Relaxed structures from a DFT study of these cases:
- a 2-atom Ag cluster on bare MgO(100)
- a single Ag adatom on bare MgO(100)
- a 3-atom Ag cluster on bare MgO(100)
- a 4-atom Ag cluster on bare MgO(100)
- a 5-atom Ag cluster on bare MgO(100)
- a 6-atom Ag cluster on bare MgO(100)

They can include metastable forms and reference structures, such as a clean host or a free molecule. Learned potentials proposed many of the starting structures, and made any amorphous part.

A slab (AgMg48O48, net moment 1 μB), relaxed in r2SCAN+rVV10 with the first 32 atoms held:
97
Lattice="11.8655 0 0 0 11.8655 0 0 0 22.7" pbc="T T F"
O 1.465 1.476 2
O 4.431 1.476 2
O 7.398 1.476 2
O 10.364 1.476 2
Mg 2.948 2.96 2.04
Mg 5.915 2.96 2.04
Mg 8.881 2.96 2.04
Mg 11.847 2.96 2.04
O 1.465 4.443 2
O 4.431 4.443 2
O 7.398 4.443 2
O 10.364 4.443 2
Mg 2.948 5.926 2.04
Mg 5.915 5.926 2.04
Mg 8.881 5.926 2.04
Mg 11.847 5.926 2.04
O 1.465 7.409 2
O 4.431 7.409 2
O 7.398 7.409 2
O 10.364 7.409 2
Mg 2.948 8.892 2.04
Mg 5.915 8.892 2.04
Mg 8.881 8.892 2.04
Mg 11.847 8.892 2.04
O 1.465 10.376 2
O 4.431 10.376 2
O 7.398 10.376 2
O 10.364 10.376 2
Mg 2.948 11.859 2.04
Mg 5.915 11.859 2.04
Mg 8.881 11.859 2.04
Mg 11.847 11.859 2.04
Mg 1.465 1.476 4.12
Mg 4.432 1.476 4.12
Mg 7.398 1.476 4.119
Mg 10.364 1.476 4.12
O 2.948 2.96 4.12
O 5.915 2.959 4.118
O 8.88 2.959 4.119
O 11.847 2.96 4.119
Mg 1.465 4.442 4.122
Mg 4.434 4.44 4.119
Mg 7.398 4.442 4.12
Mg 10.361 4.44 4.119
O 2.945 5.93 4.126
O 5.914 5.926 4.119
O 8.882 5.926 4.12
O 11.851 5.93 4.126
Mg 1.465 7.409 4.105
Mg 4.432 7.409 4.122
Mg 7.398 7.409 4.12
Mg 10.363 7.409 4.123
O 2.945 8.889 4.126
O 5.914 8.893 4.119
O 8.882 8.893 4.12
O 11.851 8.889 4.126
Mg 1.465 10.377 4.122
Mg 4.434 10.378 4.119
Mg 7.398 10.376 4.12
Mg 10.362 10.378 4.119
O 2.948 11.858 4.12
O 5.915 11.859 4.119
O 8.88 11.859 4.119
O 11.847 11.858 4.12
O 1.465 1.476 6.237
O 4.432 1.476 6.237
O 7.398 1.476 6.237
O 10.364 1.476 6.237
Mg 2.949 2.955 6.203
Mg 5.916 2.958 6.202
Mg 8.879 2.958 6.202
Mg 11.847 2.955 6.203
O 1.465 4.444 6.234
O 4.436 4.438 6.234
O 7.398 4.443 6.237
O 10.359 4.438 6.235
Mg 2.972 5.902 6.209
Mg 5.918 5.926 6.203
Mg 8.877 5.926 6.203
Mg 11.823 5.902 6.209
O 4.431 7.409 6.234
O 7.398 7.409 6.237
O 10.365 7.409 6.234
Mg 2.972 8.916 6.209
Mg 5.919 8.893 6.203
Mg 8.877 8.893 6.203
Mg 11.823 8.916 6.209
O 1.465 10.375 6.234
O 4.436 10.38 6.234
O 7.398 10.376 6.237
O 10.359 10.38 6.235
Mg 2.949 11.863 6.203
Mg 5.916 11.86 6.201
Mg 8.88 11.86 6.202
Mg 11.847 11.863 6.203
O 1.465 7.409 6.252
Ag 1.467 7.409 8.561

A slab (AgMg48O48, net moment 1 μB), relaxed in PBEsol with the first 32 atoms held:
97
Lattice="11.8655 0 0 0 11.8655 0 0 0 22.7" pbc="T T F"
O 1.465 1.476 2
O 4.431 1.476 2
O 7.398 1.476 2
O 10.364 1.476 2
Mg 2.948 2.96 2.04
Mg 5.915 2.96 2.04
Mg 8.881 2.96 2.04
Mg 11.847 2.96 2.04
O 1.465 4.443 2
O 4.431 4.443 2
O 7.398 4.443 2
O 10.364 4.443 2
Mg 2.948 5.926 2.04
Mg 5.915 5.926 2.04
Mg 8.881 5.926 2.04
Mg 11.847 5.926 2.04
O 1.465 7.409 2
O 4.431 7.409 2
O 7.398 7.409 2
O 10.364 7.409 2
Mg 2.948 8.892 2.04
Mg 5.915 8.892 2.04
Mg 8.881 8.892 2.04
Mg 11.847 8.892 2.04
O 1.465 10.376 2
O 4.431 10.376 2
O 7.398 10.376 2
O 10.364 10.376 2
Mg 2.948 11.859 2.04
Mg 5.915 11.859 2.04
Mg 8.881 11.859 2.04
Mg 11.847 11.859 2.04
Mg 1.465 1.476 4.134
Mg 4.432 1.476 4.135
Mg 7.398 1.476 4.134
Mg 10.364 1.476 4.135
O 2.948 2.96 4.133
O 5.915 2.959 4.132
O 8.88 2.959 4.132
O 11.847 2.96 4.133
Mg 1.465 4.442 4.137
Mg 4.434 4.44 4.133
Mg 7.398 4.442 4.135
Mg 10.361 4.44 4.134
O 2.945 5.93 4.139
O 5.914 5.926 4.133
O 8.882 5.926 4.133
O 11.851 5.93 4.139
Mg 1.465 7.409 4.119
Mg 4.432 7.409 4.137
Mg 7.398 7.409 4.135
Mg 10.363 7.409 4.137
O 2.945 8.889 4.139
O 5.914 8.893 4.133
O 8.882 8.893 4.133
O 11.851 8.889 4.139
Mg 1.465 10.377 4.137
Mg 4.434 10.378 4.133
Mg 7.398 10.376 4.135
Mg 10.362 10.378 4.133
O 2.948 11.858 4.134
O 5.915 11.859 4.132
O 8.88 11.859 4.133
O 11.847 11.858 4.133
Mg 2.949 2.955 6.229
Mg 5.916 2.958 6.227
Mg 8.879 2.958 6.227
Mg 11.847 2.955 6.229
Mg 2.972 5.902 6.235
Mg 5.918 5.926 6.229
Mg 8.877 5.926 6.229
Mg 11.823 5.902 6.235
Mg 2.972 8.916 6.235
Mg 5.919 8.893 6.229
Mg 8.877 8.893 6.229
Mg 11.823 8.916 6.235
Mg 2.949 11.863 6.229
Mg 5.916 11.86 6.227
Mg 8.88 11.86 6.227
Mg 11.847 11.863 6.229
O 1.465 1.476 6.267
O 4.432 1.476 6.268
O 7.398 1.476 6.268
O 10.364 1.476 6.268
O 1.465 4.444 6.264
O 4.436 4.438 6.265
O 7.398 4.443 6.268
O 10.359 4.438 6.265
O 1.465 7.409 6.283
O 4.431 7.409 6.264
O 7.398 7.409 6.267
O 10.365 7.409 6.265
O 1.465 10.375 6.264
O 4.436 10.38 6.265
O 7.398 10.376 6.268
O 10.359 10.38 6.265
Ag 1.467 7.409 8.589

A slab (AgMg48O48, net moment 1 μB), relaxed in rev-vdW-DF2 with the first 32 atoms held:
97
Lattice="11.8655 0 0 0 11.8655 0 0 0 22.7" pbc="T T F"
O 1.465 1.476 2
O 4.431 1.476 2
O 7.398 1.476 2
O 10.364 1.476 2
Mg 2.948 2.96 2.04
Mg 5.915 2.96 2.04
Mg 8.881 2.96 2.04
Mg 11.847 2.96 2.04
O 1.465 4.443 2
O 4.431 4.443 2
O 7.398 4.443 2
O 10.364 4.443 2
Mg 2.948 5.926 2.04
Mg 5.915 5.926 2.04
Mg 8.881 5.926 2.04
Mg 11.847 5.926 2.04
O 1.465 7.409 2
O 4.431 7.409 2
O 7.398 7.409 2
O 10.364 7.409 2
Mg 2.948 8.892 2.04
Mg 5.915 8.892 2.04
Mg 8.881 8.892 2.04
Mg 11.847 8.892 2.04
O 1.465 10.376 2
O 4.431 10.376 2
O 7.398 10.376 2
O 10.364 10.376 2
Mg 2.948 11.859 2.04
Mg 5.915 11.859 2.04
Mg 8.881 11.859 2.04
Mg 11.847 11.859 2.04
Mg 7.398 1.476 4.15
O 5.915 2.959 4.15
O 8.88 2.959 4.15
Mg 1.465 7.409 4.135
Mg 4.434 10.378 4.15
O 5.915 11.859 4.15
Mg 1.465 1.476 4.15
Mg 4.432 1.476 4.151
Mg 10.364 1.476 4.151
O 2.949 2.96 4.15
O 11.847 2.96 4.15
Mg 1.465 4.442 4.154
Mg 4.434 4.441 4.15
Mg 7.398 4.442 4.151
Mg 10.362 4.441 4.15
O 2.945 5.929 4.157
O 5.914 5.926 4.15
O 8.881 5.926 4.15
O 11.85 5.929 4.157
Mg 4.432 7.409 4.154
Mg 7.398 7.409 4.151
Mg 10.363 7.409 4.154
O 2.945 8.889 4.157
O 5.914 8.893 4.15
O 8.881 8.893 4.15
O 11.85 8.889 4.157
Mg 1.465 10.376 4.154
Mg 7.398 10.376 4.151
Mg 10.362 10.378 4.15
O 2.949 11.859 4.151
O 8.88 11.859 4.15
O 11.847 11.858 4.15
O 1.465 1.476 6.298
O 4.432 1.476 6.298
O 7.398 1.476 6.298
O 10.364 1.476 6.298
Mg 2.949 2.955 6.266
Mg 5.916 2.958 6.264
Mg 8.88 2.958 6.265
Mg 11.847 2.956 6.266
O 1.465 4.442 6.294
O 4.436 4.438 6.296
O 7.398 4.443 6.298
O 10.359 4.438 6.297
Mg 2.971 5.903 6.275
Mg 5.918 5.926 6.266
Mg 8.877 5.926 6.266
Mg 11.825 5.903 6.275
O 1.465 7.409 6.316
O 4.432 7.409 6.294
O 7.398 7.409 6.298
O 10.364 7.409 6.294
Mg 2.971 8.915 6.275
Mg 5.918 8.893 6.266
Mg 8.877 8.893 6.266
Mg 11.824 8.915 6.275
O 1.465 10.376 6.294
O 4.436 10.38 6.296
O 7.398 10.376 6.298
O 10.359 10.38 6.297
Mg 2.949 11.863 6.266
Mg 5.916 11.86 6.264
Mg 8.88 11.86 6.264
Mg 11.847 11.863 6.266
Ag 1.466 7.409 8.692

A slab (Ag2Mg48O48), relaxed in r2SCAN+rVV10 with the first 32 atoms held:
98
Lattice="11.8655 0 0 0 11.8655 0 0 0 22.7" pbc="T T F"
O 1.465 1.476 2
O 4.431 1.476 2
O 7.398 1.476 2
O 10.364 1.476 2
Mg 2.948 2.96 2.04
Mg 5.915 2.96 2.04
Mg 8.881 2.96 2.04
Mg 11.847 2.96 2.04
O 1.465 4.443 2
O 4.431 4.443 2
O 7.398 4.443 2
O 10.364 4.443 2
Mg 2.948 5.926 2.04
Mg 5.915 5.926 2.04
Mg 8.881 5.926 2.04
Mg 11.847 5.926 2.04
O 1.465 7.409 2
O 4.431 7.409 2
O 7.398 7.409 2
O 10.364 7.409 2
Mg 2.948 8.892 2.04
Mg 5.915 8.892 2.04
Mg 8.881 8.892 2.04
Mg 11.847 8.892 2.04
O 1.465 10.376 2
O 4.431 10.376 2
O 7.398 10.376 2
O 10.364 10.376 2
Mg 2.948 11.859 2.04
Mg 5.915 11.859 2.04
Mg 8.881 11.859 2.04
Mg 11.847 11.859 2.04
Mg 1.466 1.477 4.12
Mg 4.432 1.477 4.12
Mg 7.397 1.478 4.12
Mg 10.364 1.477 4.124
O 2.949 2.962 4.12
O 5.915 2.96 4.119
O 8.881 2.958 4.12
O 11.847 2.96 4.12
Mg 1.465 4.443 4.123
Mg 4.433 4.441 4.12
Mg 7.397 4.443 4.12
Mg 10.363 4.442 4.12
O 2.947 5.927 4.123
O 5.913 5.925 4.12
O 8.877 5.923 4.114
O 11.853 5.927 4.122
Mg 1.466 7.408 4.116
Mg 4.431 7.409 4.122
Mg 7.397 7.408 4.12
Mg 10.362 7.407 4.12
O 2.947 8.886 4.122
O 5.915 8.892 4.12
O 8.882 8.898 4.122
O 11.847 8.892 4.129
Mg 1.467 10.377 4.12
Mg 4.432 10.377 4.12
Mg 7.398 10.375 4.123
Mg 10.363 10.377 4.115
O 2.952 11.862 4.114
O 5.916 11.859 4.12
O 8.882 11.858 4.124
O 11.841 11.858 4.122
Mg 8.867 0.007 6.205
Mg 11.864 0.005 6.21
O 1.467 1.48 6.237
O 4.432 1.477 6.238
O 7.396 1.478 6.24
O 10.364 1.477 6.243
Mg 2.948 2.957 6.204
Mg 5.915 2.96 6.203
Mg 8.881 2.962 6.204
Mg 11.847 2.96 6.205
O 1.465 4.442 6.243
O 4.433 4.441 6.24
O 7.397 4.442 6.238
O 10.362 4.439 6.237
Mg 2.962 5.913 6.205
Mg 5.918 5.926 6.204
Mg 8.879 5.924 6.2
Mg 11.831 5.915 6.211
O 4.434 7.409 6.24
O 7.394 7.407 6.237
O 10.354 7.399 6.2
Mg 2.96 8.908 6.211
Mg 5.915 8.893 6.205
Mg 8.869 8.876 6.21
Mg 11.848 8.892 6.215
O 1.475 10.385 6.201
O 4.435 10.377 6.237
O 7.397 10.376 6.243
Mg 2.95 11.86 6.2
Mg 5.912 11.859 6.204
O 1.482 7.392 6.277
O 10.347 10.393 6.276
Ag 10.927 9.808 8.739
Ag 0.874 7.981 8.755

A slab (Ag2Mg48O48), relaxed in r2SCAN+rVV10 with the first 32 atoms held:
98
Lattice="11.8655 0 0 0 11.8655 0 0 0 22.7" pbc="T T F"
O 1.465 1.476 2
O 4.431 1.476 2
O 7.398 1.476 2
O 10.364 1.476 2
Mg 2.948 2.96 2.04
Mg 5.915 2.96 2.04
Mg 8.881 2.96 2.04
Mg 11.847 2.96 2.04
O 1.465 4.443 2
O 4.431 4.443 2
O 7.398 4.443 2
O 10.364 4.443 2
Mg 2.948 5.926 2.04
Mg 5.915 5.926 2.04
Mg 8.881 5.926 2.04
Mg 11.847 5.926 2.04
O 1.465 7.409 2
O 4.431 7.409 2
O 7.398 7.409 2
O 10.364 7.409 2
Mg 2.948 8.892 2.04
Mg 5.915 8.892 2.04
Mg 8.881 8.892 2.04
Mg 11.847 8.892 2.04
O 1.465 10.376 2
O 4.431 10.376 2
O 7.398 10.376 2
O 10.364 10.376 2
Mg 2.948 11.859 2.04
Mg 5.915 11.859 2.04
Mg 8.881 11.859 2.04
Mg 11.847 11.859 2.04
Mg 1.466 1.476 4.115
Mg 4.431 1.476 4.115
Mg 7.398 1.476 4.12
Mg 10.363 1.476 4.12
O 2.948 2.956 4.132
O 5.916 2.96 4.118
O 8.881 2.959 4.12
O 11.846 2.959 4.118
Mg 1.466 4.443 4.123
Mg 4.43 4.444 4.123
Mg 7.399 4.446 4.118
Mg 10.362 4.446 4.118
O 2.948 5.926 4.119
O 5.916 5.926 4.118
O 8.881 5.927 4.118
O 11.847 5.926 4.118
Mg 1.465 7.409 4.121
Mg 4.431 7.409 4.121
Mg 7.397 7.409 4.12
Mg 10.365 7.409 4.12
O 2.948 8.893 4.119
O 5.916 8.892 4.118
O 8.881 8.892 4.118
O 11.847 8.892 4.118
Mg 1.466 10.375 4.123
Mg 4.431 10.375 4.123
Mg 7.399 10.372 4.118
Mg 10.362 10.372 4.118
O 2.948 11.863 4.132
O 5.916 11.858 4.118
O 8.881 11.859 4.12
O 11.846 11.859 4.119
O 1.436 1.476 6.237
O 4.458 1.476 6.232
O 7.4 1.476 6.243
O 10.362 1.476 6.244
Mg 2.951 2.986 6.242
Mg 5.931 2.977 6.196
Mg 8.88 2.961 6.204
Mg 11.829 2.978 6.194
O 1.46 4.447 6.234
O 4.437 4.447 6.234
O 7.401 4.445 6.237
O 10.36 4.446 6.237
Mg 2.949 5.93 6.207
Mg 5.915 5.93 6.204
Mg 8.881 5.928 6.202
Mg 11.848 5.93 6.204
O 1.465 7.409 6.238
O 4.431 7.409 6.238
O 7.398 7.409 6.238
O 10.364 7.409 6.239
Mg 2.948 8.888 6.207
Mg 5.915 8.889 6.204
Mg 8.881 8.89 6.202
Mg 11.848 8.889 6.204
O 1.46 10.372 6.235
O 4.437 10.371 6.234
O 7.401 10.373 6.237
O 10.361 10.373 6.237
Mg 2.951 11.833 6.241
Mg 5.931 11.842 6.196
Mg 11.829 11.841 6.195
Mg 8.88 11.857 6.204
Ag 1.675 1.504 8.719
Ag 4.236 1.498 8.76

A slab (Ag2Mg48O48), relaxed in r2SCAN+rVV10 with the first 32 atoms held:
98
Lattice="11.8655 0 0 0 11.8655 0 0 0 22.7" pbc="T T F"
O 1.465 1.476 2
O 4.431 1.476 2
O 7.398 1.476 2
O 10.364 1.476 2
Mg 2.948 2.96 2.04
Mg 5.915 2.96 2.04
Mg 8.881 2.96 2.04
Mg 11.847 2.96 2.04
O 1.465 4.443 2
O 4.431 4.443 2
O 7.398 4.443 2
O 10.364 4.443 2
Mg 2.948 5.926 2.04
Mg 5.915 5.926 2.04
Mg 8.881 5.926 2.04
Mg 11.847 5.926 2.04
O 1.465 7.409 2
O 4.431 7.409 2
O 7.398 7.409 2
O 10.364 7.409 2
Mg 2.948 8.892 2.04
Mg 5.915 8.892 2.04
Mg 8.881 8.892 2.04
Mg 11.847 8.892 2.04
O 1.465 10.376 2
O 4.431 10.376 2
O 7.398 10.376 2
O 10.364 10.376 2
Mg 2.948 11.859 2.04
Mg 5.915 11.859 2.04
Mg 8.881 11.859 2.04
Mg 11.847 11.859 2.04
Mg 1.461 1.473 4.119
Mg 4.431 1.474 4.123
Mg 7.401 1.473 4.119
Mg 10.364 1.476 4.121
O 2.952 2.964 4.127
O 5.911 2.964 4.127
O 8.88 2.959 4.12
O 11.848 2.959 4.12
Mg 1.463 4.443 4.123
Mg 4.431 4.443 4.106
Mg 7.399 4.443 4.123
Mg 10.364 4.443 4.121
O 2.952 5.922 4.127
O 5.911 5.922 4.127
O 8.88 5.926 4.121
O 11.848 5.926 4.12
Mg 1.461 7.413 4.119
Mg 4.431 7.411 4.123
Mg 7.401 7.413 4.119
Mg 10.364 7.41 4.122
O 2.948 8.891 4.12
O 5.915 8.892 4.12
O 8.882 8.893 4.119
O 11.847 8.893 4.119
Mg 1.464 10.376 4.121
Mg 4.431 10.376 4.12
Mg 7.398 10.376 4.121
Mg 10.364 10.376 4.12
O 2.948 11.859 4.121
O 5.915 11.859 4.12
O 8.882 11.858 4.12
O 11.847 11.858 4.119
O 1.459 1.471 6.234
O 4.431 1.479 6.234
O 7.404 1.471 6.234
O 10.364 1.476 6.238
Mg 2.919 2.93 6.208
Mg 5.944 2.93 6.208
Mg 8.886 2.959 6.206
Mg 11.842 2.959 6.206
O 1.467 4.443 6.234
O 7.395 4.443 6.234
O 10.364 4.443 6.238
Mg 8.886 5.926 6.207
Mg 11.842 5.926 6.206
Mg 2.918 5.956 6.208
Mg 5.944 5.956 6.209
O 1.459 7.415 6.234
O 4.431 7.407 6.234
O 7.403 7.415 6.234
O 10.364 7.409 6.238
Mg 2.948 8.897 6.206
Mg 5.915 8.897 6.206
Mg 8.883 8.894 6.204
Mg 11.846 8.894 6.204
O 1.465 10.375 6.238
O 4.431 10.376 6.237
O 7.398 10.376 6.238
O 10.364 10.375 6.239
Mg 2.948 11.854 6.206
Mg 5.915 11.854 6.206
Mg 8.883 11.857 6.204
Mg 11.846 11.857 6.204
O 4.431 4.443 6.263
Ag 4.437 4.442 8.475
Ag 4.449 4.44 10.998

A slab (Ag2Mg48O48), relaxed in r2SCAN+rVV10 with the first 32 atoms held:
98
Lattice="11.8655 0 0 0 11.8655 0 0 0 22.7" pbc="T T F"
O 1.465 1.476 2
O 4.431 1.476 2
O 7.398 1.476 2
O 10.364 1.476 2
Mg 2.948 2.96 2.04
Mg 5.915 2.96 2.04
Mg 8.881 2.96 2.04
Mg 11.847 2.96 2.04
O 1.465 4.443 2
O 4.431 4.443 2
O 7.398 4.443 2
O 10.364 4.443 2
Mg 2.948 5.926 2.04
Mg 5.915 5.926 2.04
Mg 8.881 5.926 2.04
Mg 11.847 5.926 2.04
O 1.465 7.409 2
O 4.431 7.409 2
O 7.398 7.409 2
O 10.364 7.409 2
Mg 2.948 8.892 2.04
Mg 5.915 8.892 2.04
Mg 8.881 8.892 2.04
Mg 11.847 8.892 2.04
O 1.465 10.376 2
O 4.431 10.376 2
O 7.398 10.376 2
O 10.364 10.376 2
Mg 2.948 11.859 2.04
Mg 5.915 11.859 2.04
Mg 8.881 11.859 2.04
Mg 11.847 11.859 2.04
Mg 1.465 1.476 4.121
Mg 4.432 1.476 4.121
Mg 7.398 1.476 4.12
Mg 10.364 1.476 4.121
O 2.948 2.96 4.12
O 5.915 2.959 4.119
O 8.881 2.959 4.119
O 11.847 2.96 4.12
Mg 1.465 4.441 4.123
Mg 4.435 4.439 4.119
Mg 7.398 4.442 4.122
Mg 10.361 4.439 4.119
O 2.944 5.93 4.128
O 5.914 5.926 4.12
O 8.882 5.926 4.121
O 11.851 5.931 4.128
Mg 1.465 7.409 4.108
Mg 4.433 7.409 4.123
Mg 7.398 7.409 4.121
Mg 10.362 7.409 4.123
O 2.943 8.888 4.128
O 5.914 8.893 4.12
O 8.882 8.892 4.12
O 11.851 8.888 4.127
Mg 1.465 10.377 4.123
Mg 4.435 10.379 4.119
Mg 7.398 10.376 4.122
Mg 10.361 10.379 4.119
O 2.948 11.858 4.121
O 5.915 11.859 4.119
O 8.881 11.859 4.12
O 11.847 11.858 4.121
O 1.465 1.476 6.239
O 4.432 1.476 6.239
O 7.398 1.476 6.239
O 10.364 1.476 6.239
Mg 2.949 2.954 6.207
Mg 5.916 2.958 6.204
Mg 8.879 2.958 6.204
Mg 11.847 2.954 6.207
O 1.465 4.445 6.234
O 4.438 4.436 6.234
O 7.398 4.443 6.239
O 10.359 4.437 6.236
Mg 2.98 5.894 6.213
Mg 5.92 5.925 6.207
Mg 8.876 5.925 6.207
Mg 11.818 5.896 6.209
O 4.429 7.409 6.234
O 7.398 7.409 6.239
O 10.367 7.409 6.236
Mg 2.978 8.923 6.209
Mg 5.92 8.893 6.207
Mg 8.876 8.893 6.206
Mg 11.818 8.921 6.208
O 1.465 10.373 6.236
O 4.437 10.381 6.235
O 7.398 10.375 6.239
O 10.359 10.381 6.236
Mg 2.949 11.864 6.206
Mg 5.916 11.86 6.204
Mg 8.879 11.86 6.204
Mg 11.847 11.864 6.206
O 1.462 7.411 6.269
Ag 1.525 7.376 8.483
Ag 1.678 7.281 10.998

A slab (Ag2Mg48O48), relaxed in PBEsol with the first 32 atoms held:
98
Lattice="11.8655 0 0 0 11.8655 0 0 0 22.7" pbc="T T F"
O 1.465 1.476 2
O 4.431 1.476 2
O 7.398 1.476 2
O 10.364 1.476 2
Mg 2.948 2.96 2.04
Mg 5.915 2.96 2.04
Mg 8.881 2.96 2.04
Mg 11.847 2.96 2.04
O 1.465 4.443 2
O 4.431 4.443 2
O 7.398 4.443 2
O 10.364 4.443 2
Mg 2.948 5.926 2.04
Mg 5.915 5.926 2.04
Mg 8.881 5.926 2.04
Mg 11.847 5.926 2.04
O 1.465 7.409 2
O 4.431 7.409 2
O 7.398 7.409 2
O 10.364 7.409 2
Mg 2.948 8.892 2.04
Mg 5.915 8.892 2.04
Mg 8.881 8.892 2.04
Mg 11.847 8.892 2.04
O 1.465 10.376 2
O 4.431 10.376 2
O 7.398 10.376 2
O 10.364 10.376 2
Mg 2.948 11.859 2.04
Mg 5.915 11.859 2.04
Mg 8.881 11.859 2.04
Mg 11.847 11.859 2.04
Mg 1.466 1.477 4.134
Mg 4.432 1.477 4.133
Mg 7.397 1.478 4.134
Mg 10.364 1.477 4.137
O 2.948 2.962 4.134
O 5.915 2.96 4.133
O 8.881 2.958 4.134
O 11.847 2.96 4.134
Mg 1.465 4.442 4.138
Mg 4.433 4.442 4.134
Mg 7.397 4.442 4.134
Mg 10.364 4.442 4.135
O 2.946 5.928 4.139
O 5.913 5.926 4.134
O 8.878 5.923 4.128
O 11.854 5.928 4.139
Mg 1.466 7.407 4.129
Mg 4.432 7.409 4.138
Mg 7.397 7.409 4.135
Mg 10.362 7.407 4.135
O 2.946 8.885 4.138
O 5.915 8.892 4.134
O 8.883 8.899 4.139
O 11.847 8.893 4.147
Mg 1.467 10.377 4.135
Mg 4.432 10.376 4.134
Mg 7.397 10.375 4.138
Mg 10.363 10.377 4.129
O 2.951 11.862 4.128
O 5.917 11.859 4.134
O 8.883 11.857 4.139
O 11.84 11.856 4.139
Mg 8.865 0.009 6.232
Mg 11.864 0.005 6.239
Mg 2.949 2.957 6.228
Mg 5.914 2.96 6.227
Mg 8.88 2.963 6.228
Mg 11.847 2.96 6.23
Mg 2.963 5.911 6.232
Mg 5.917 5.925 6.228
Mg 8.878 5.923 6.225
Mg 11.832 5.915 6.24
O 10.353 7.398 6.229
Mg 2.96 8.908 6.24
Mg 5.914 8.892 6.23
Mg 8.869 8.876 6.24
Mg 11.849 8.891 6.247
O 1.476 10.386 6.229
Mg 2.951 11.862 6.224
Mg 5.912 11.859 6.228
O 1.468 1.481 6.268
O 4.432 1.477 6.268
O 7.395 1.479 6.271
O 10.364 1.477 6.273
O 1.465 4.442 6.273
O 4.434 4.44 6.271
O 7.397 4.442 6.268
O 10.361 4.439 6.268
O 1.486 7.389 6.317
O 4.432 7.409 6.274
O 7.393 7.406 6.268
O 4.436 10.378 6.268
O 7.397 10.376 6.273
O 10.343 10.396 6.319
Ag 10.932 9.804 8.738
Ag 0.884 7.99 8.753

A slab (Ag2Mg48O48), relaxed in rev-vdW-DF2 with the first 32 atoms held:
98
Lattice="11.8655 0 0 0 11.8655 0 0 0 22.7" pbc="T T F"
O 1.465 1.476 2
O 4.431 1.476 2
O 7.398 1.476 2
O 10.364 1.476 2
Mg 2.948 2.96 2.04
Mg 5.915 2.96 2.04
Mg 8.881 2.96 2.04
Mg 11.847 2.96 2.04
O 1.465 4.443 2
O 4.431 4.443 2
O 7.398 4.443 2
O 10.364 4.443 2
Mg 2.948 5.926 2.04
Mg 5.915 5.926 2.04
Mg 8.881 5.926 2.04
Mg 11.847 5.926 2.04
O 1.465 7.409 2
O 4.431 7.409 2
O 7.398 7.409 2
O 10.364 7.409 2
Mg 2.948 8.892 2.04
Mg 5.915 8.892 2.04
Mg 8.881 8.892 2.04
Mg 11.847 8.892 2.04
O 1.465 10.376 2
O 4.431 10.376 2
O 7.398 10.376 2
O 10.364 10.376 2
Mg 2.948 11.859 2.04
Mg 5.915 11.859 2.04
Mg 8.881 11.859 2.04
Mg 11.847 11.859 2.04
Mg 1.466 1.477 4.15
Mg 4.431 1.477 4.15
Mg 7.397 1.478 4.15
O 5.915 2.96 4.15
Mg 4.432 4.442 4.15
O 8.878 5.923 4.146
Mg 1.466 7.409 4.144
Mg 4.432 10.376 4.15
Mg 10.364 10.376 4.144
O 2.951 11.862 4.146
Mg 10.364 1.477 4.153
O 2.948 2.961 4.151
O 8.881 2.958 4.151
O 11.847 2.96 4.151
Mg 1.465 4.442 4.153
Mg 7.397 4.443 4.15
Mg 10.364 4.443 4.15
O 2.947 5.927 4.155
O 5.913 5.926 4.151
O 11.853 5.927 4.154
Mg 4.432 7.409 4.153
Mg 7.397 7.409 4.15
Mg 10.363 7.408 4.154
O 2.947 8.886 4.153
O 5.915 8.892 4.151
O 8.882 8.898 4.154
O 11.847 8.893 4.161
Mg 1.466 10.376 4.153
Mg 7.397 10.375 4.153
O 5.916 11.859 4.151
O 8.883 11.857 4.155
O 11.841 11.858 4.154
Mg 8.868 0.006 6.266
Mg 11.861 0.003 6.272
O 1.467 1.48 6.298
O 4.432 1.477 6.298
O 7.396 1.479 6.3
O 10.364 1.477 6.302
Mg 2.948 2.957 6.265
Mg 5.914 2.96 6.264
Mg 8.881 2.962 6.266
Mg 11.847 2.96 6.267
O 1.465 4.442 6.302
O 4.434 4.441 6.3
O 7.397 4.443 6.298
O 10.362 4.44 6.298
Mg 2.961 5.913 6.266
Mg 5.917 5.926 6.266
Mg 8.88 5.924 6.262
Mg 11.834 5.916 6.272
O 1.481 7.393 6.336
O 4.432 7.409 6.302
O 7.395 7.407 6.298
O 10.356 7.401 6.263
Mg 2.958 8.906 6.272
Mg 5.914 8.892 6.267
Mg 8.871 8.878 6.272
Mg 11.848 8.891 6.291
O 1.473 10.383 6.263
O 4.434 10.377 6.298
O 7.397 10.376 6.302
O 10.348 10.392 6.339
Mg 2.95 11.86 6.262
Mg 5.912 11.859 6.266
Ag 0.897 7.977 8.883
Ag 10.921 9.817 8.866
